Relaxed surfaces of AlFe4B4 (Immm)

Miller indices refer to the conventional cell with roughly a = 2.9 Å, b = 18.9 Å, c = 2.9 Å. A slab's termination, or an adsorbate's site, needn't be the most stable one. Unless it was free, the lattice is the bulk crystal's, which may come from another functional.

A (121) slab (6 Al, 24 B and 24 Fe atoms, net moment 44.1 μB), relaxed in r2SCAN:
54
Lattice="4.0891 0 0 -0.0224 9.5028 0 0 0 25.0853" pbc="T T F"
B -0.01 6.484 7.11
B 3.104 2.556 7.252
Fe 2.112 7.063 7.342
Fe 1.106 3.142 7.469
Al 0.054 8.623 7.502
B 1.083 5.27 7.559
Fe 3.143 4.636 7.705
B 0.073 1.319 7.817
Fe 2.144 0.735 7.895
B 2.076 5.969 9.023
B 1.062 1.998 9.185
Fe 0.056 6.581 9.259
Fe 3.13 2.674 9.395
Al 2.099 8.181 9.542
Fe 1.076 4.193 9.697
Fe 0.068 0.278 9.9
B 3.12 4.825 9.852
B 2.106 0.86 10.023
B 0.058 5.556 11.078
B 3.141 1.603 11.231
Fe 2.11 6.151 11.214
Fe 1.095 2.235 11.36
Al 0.067 7.742 11.542
Fe 3.142 3.747 11.717
B 1.096 4.374 11.86
Fe 2.113 9.329 11.884
B 0.089 0.421 12.016
B 2.134 5.124 13.069
B 1.128 1.17 13.225
Fe 0.089 5.718 13.201
Fe 3.171 1.797 13.368
Al 2.134 7.305 13.543
Fe 1.128 3.309 13.725
B 3.172 3.941 13.854
Fe 0.091 8.896 13.871
B 2.144 9.491 14.008
B 0.117 4.684 15.062
B 3.192 0.719 15.234
Fe 2.155 5.266 15.185
Fe 1.147 1.352 15.388
Al 0.102 6.866 15.543
Fe 3.183 2.87 15.69
Fe 2.145 8.466 15.826
B 1.161 3.546 15.901
B 0.126 9.078 16.062
Fe 0.079 4.809 17.191
B 2.151 4.226 17.268
Fe 3.17 0.908 17.38
B 1.14 0.274 17.526
Fe 1.118 2.402 17.616
Al 2.147 6.424 17.583
Fe 0.09 7.984 17.744
B 3.208 2.989 17.833
B 2.211 8.563 17.975

A (101) slab (5 Al, 20 B and 20 Fe atoms, net moment 37.1 μB), relaxed in r2SCAN with the first 18 atoms held:
45
Lattice="4.0891 0 0 -2.0445 9.2802 0 0 0 23.3399" pbc="T T F"
Al 2.067 0 10.137
Fe 0.022 1.609 10.137
B 2.067 2.237 10.137
B 0.022 7.043 10.137
Fe 2.067 7.672 10.137
B 3.1 3.217 11.159
Fe 1.056 3.851 11.159
Fe -0.989 5.429 11.159
B 1.056 6.063 11.159
Al 0.045 0 12.181
Fe 2.089 1.609 12.181
B 0.045 2.237 12.181
B 2.089 7.043 12.181
Fe 0.045 7.672 12.181
B 1.078 3.217 13.203
Fe 3.123 3.851 13.203
Fe 1.078 5.429 13.203
B -0.966 6.063 13.203
B 3.065 3.278 7.042
B 1.021 6.002 7.042
Fe 1.066 3.908 7.148
Fe -0.978 5.372 7.148
B 0.04 2.199 7.863
B 2.085 7.081 7.863
Al 0.033 0 8.057
Fe 2.1 1.672 8.086
Fe 0.055 7.608 8.086
B 1.018 3.162 9.082
Fe 3.093 3.867 9.14
Fe 1.049 5.413 9.14
B -1.026 6.118 9.082
Al 2.09 0 14.226
Fe 0.046 1.641 14.166
B 2.12 2.274 14.25
B 0.076 7.006 14.25
Fe 2.09 7.64 14.166
Fe 1.047 3.855 15.251
Fe -0.998 5.426 15.251
B 3.114 3.274 15.499
B 1.069 6.006 15.499
Fe 2.064 1.583 16.134
Fe 0.02 7.697 16.134
B 0.088 2.175 16.242
B 2.132 7.105 16.242
Al 0.041 0 16.339

A (010) slab (4 Al, 16 B and 16 Fe atoms, net moment 29.5 μB), relaxed in r2SCAN:
36
Lattice="2.8756 0 0 0 5.8144 0 0 0 32.7005" pbc="T T F"
Al 0 0 7.084
Fe 1.438 1.453 8.715
Fe 1.438 4.361 8.715
B 0 2.907 9.207
B 0 0 9.303
B 0 1.462 10.269
B 0 4.352 10.269
Fe 1.438 0 10.946
Fe 1.438 2.907 10.915
Fe 0 1.458 12.485
Fe 0 4.356 12.485
B 1.438 0 13.133
B 1.438 2.907 13.132
B 1.438 1.454 14.113
B 1.438 4.36 14.113
Fe 0 0 14.738
Fe 0 2.907 14.739
Al 1.438 1.454 16.35
Al 1.438 4.361 16.35
Fe 0 0 17.962
Fe 0 2.907 17.961
B 1.438 1.454 18.587
B 1.438 4.36 18.587
B 1.438 0 19.567
B 1.438 2.907 19.568
Fe 0 1.458 20.216
Fe 0 4.356 20.216
Fe 1.438 0 21.755
Fe 1.438 2.907 21.785
B 0 1.462 22.432
B 0 4.352 22.432
B 0 0 23.397
B 0 2.907 23.493
Fe 1.438 1.453 23.985
Fe 1.438 4.361 23.985
Al 0 0 25.617

A (141) slab (6 Al, 24 B and 24 Fe atoms, net moment 43.3 μB), relaxed in r2SCAN with the first 20 atoms held:
54
Lattice="4.0891 0 0 1.9998 10.1411 0 0 0 25.0035" pbc="T T F"
B 3.078 5.136 10.45
Al 2.045 8.492 10.812
B 3.1 1.708 11.173
Fe 1.056 2.288 11.429
Fe 4.089 9.965 11.46
B 4.134 0.399 11.714
B 4.111 5.621 11.781
Fe 2.067 6.196 12.034
Fe 3.1 3.732 12.065
B 1.056 4.312 12.321
Al 4.111 7.668 12.683
B 1.078 0.883 13.044
Fe 3.123 1.463 13.3
Fe 2.067 9.14 13.331
B 4.111 9.715 13.585
B 2.089 4.797 13.652
Fe 1.078 2.908 13.936
Fe 4.134 5.372 13.905
B 3.123 3.488 14.192
Al 2.089 6.844 14.553
Al 2.031 10.018 7.207
B 3.078 3.416 7.469
B 4.131 2.062 7.725
Fe 2.11 1.557 7.809
Fe 1.059 3.945 7.788
B 4.02 7.293 8.018
Fe 3.108 5.379 8.302
B 5.15 6.032 8.279
Fe 2.061 7.801 8.436
Al 4.096 9.289 8.843
B 1.01 2.504 9.264
Fe 4.119 0.67 9.616
Fe 3.088 3.122 9.592
B 2.062 1.204 9.85
B 2.035 6.428 9.874
Fe 1.04 4.551 10.174
Fe 4.096 6.989 10.166
B 3.146 0.041 14.913
Fe 1.104 0.633 15.179
Fe 4.119 8.337 15.179
B 4.162 3.999 15.534
B 2.106 8.894 15.496
Fe 3.142 2.062 15.756
Fe 2.1 4.535 15.826
B 1.136 2.667 16.043
Al 4.129 6.044 16.48
Fe 2.047 7.511 17.044
B 3.094 9.317 17.013
Fe 5.131 9.958 17.021
B 4.179 8.065 17.34
B 2.118 3.046 17.477
Fe 1.049 1.221 17.585
Fe 4.114 3.568 17.594
B 3.131 1.73 17.909

A (101) slab (10 Al, 40 B and 40 Fe atoms, net moment 75.3 μB), relaxed in r2SCAN:
90
Lattice="4.0891 0 0 0 18.5605 0 0 0 24.3621" pbc="T T F"
B 1.018 12.561 7.069
B 3.062 15.279 7.069
Fe 3.109 13.192 7.17
Fe 1.064 14.649 7.17
B 2.081 11.499 7.906
B 0.036 16.342 7.906
Al 2.081 9.293 8.046
Al 0.036 18.548 8.046
B 4.074 2.16 8.095
B 2.029 7.121 8.095
Fe 0.055 10.951 8.112
Fe 2.1 16.89 8.112
Fe 2.098 1.544 8.197
Fe 0.054 7.736 8.197
B 1.059 3.254 8.821
B 3.104 6.026 8.821
Fe 3.126 3.851 9.064
Fe 1.082 5.43 9.064
B 3.067 12.457 9.112
B 1.022 15.384 9.112
Fe 1.043 13.149 9.173
Fe 3.088 14.691 9.173
B 2.054 2.267 10.07
B 0.009 7.014 10.07
Al 0.034 9.287 10.138
Al 2.078 18.554 10.138
Fe 0.038 1.622 10.177
Fe 2.082 7.659 10.177
Fe 2.066 10.931 10.156
B 0.016 11.521 10.175
B 2.06 16.32 10.175
Fe 0.022 16.909 10.156
B 3.093 3.209 11.121
Fe 1.049 3.869 11.085
Fe 3.094 5.411 11.085
B 1.049 6.072 11.121
B 1.047 12.508 11.208
Fe 3.096 13.149 11.197
Fe 1.051 14.691 11.197
B 3.092 15.333 11.208
Al 0.045 0 12.181
Fe 2.086 1.63 12.165
B 0.036 2.233 12.169
B 2.081 7.047 12.169
Fe 0.041 7.65 12.165
Al 2.089 9.28 12.181
Fe 0.048 10.91 12.197
B 2.098 11.513 12.193
B 0.053 16.327 12.193
Fe 2.093 16.93 12.197
B 1.087 3.228 13.154
Fe 3.127 3.869 13.165
Fe 1.083 5.411 13.165
B 3.131 6.052 13.154
B 3.13 12.489 13.241
B 1.085 15.352 13.241
Fe 1.085 13.149 13.278
Fe 3.129 14.691 13.278
Al 2.1 0.007 14.224
Fe 0.068 1.651 14.206
B 2.118 2.241 14.187
B 0.074 7.039 14.187
Fe 2.112 7.629 14.206
Al 0.056 9.274 14.224
Fe 2.096 10.902 14.185
Fe 0.052 16.939 14.185
B 0.08 11.547 14.292
B 2.125 16.294 14.292
B 3.156 3.177 15.25
Fe 1.091 3.869 15.19
Fe 3.135 5.411 15.19
B 1.112 6.104 15.25
Fe 3.097 13.131 15.298
Fe 1.052 14.71 15.298
B 1.075 12.535 15.541
B 3.119 15.306 15.541
Fe 2.079 1.67 16.25
Fe 0.034 7.61 16.25
Fe 0.036 10.824 16.165
Fe 2.08 17.016 16.165
Al 0.053 0.013 16.316
Al 2.098 9.268 16.316
B 2.149 11.44 16.267
B 0.105 16.401 16.267
B 0.053 2.219 16.456
B 2.098 7.061 16.456
Fe 3.114 3.911 17.192
Fe 1.07 5.369 17.192
B 1.116 3.281 17.293
B 3.161 5.999 17.293
